Relaxed crystal structures

PbS3 (P21/m), relaxed in r2SCAN+rVV10:
{"group": "P2_1/m", "cell": {"a": 5.619, "b": 4.015, "c": 9.341, "beta": 105.21}, "sites": [["Pb", "2e", 0.1986, 0.25, 0.3607], ["S", "2e", 0.3483, 0.25, 0.861], ["S", "2e", 0.6947, 0.25, 0.9429], ["S", "2e", 0.7241, 0.25, 0.4414]]}

PbS3 (P21/m), relaxed in r2SCAN:
{"group": "P2_1/m", "cell": {"a": 5.737, "b": 3.999, "c": 9.782, "beta": 103.18}, "sites": [["Pb", "2e", 0.2086, 0.25, 0.3733], ["S", "2e", 0.3521, 0.25, 0.8705], ["S", "2e", 0.6877, 0.25, 0.9403], ["S", "2e", 0.7252, 0.25, 0.4386]]}
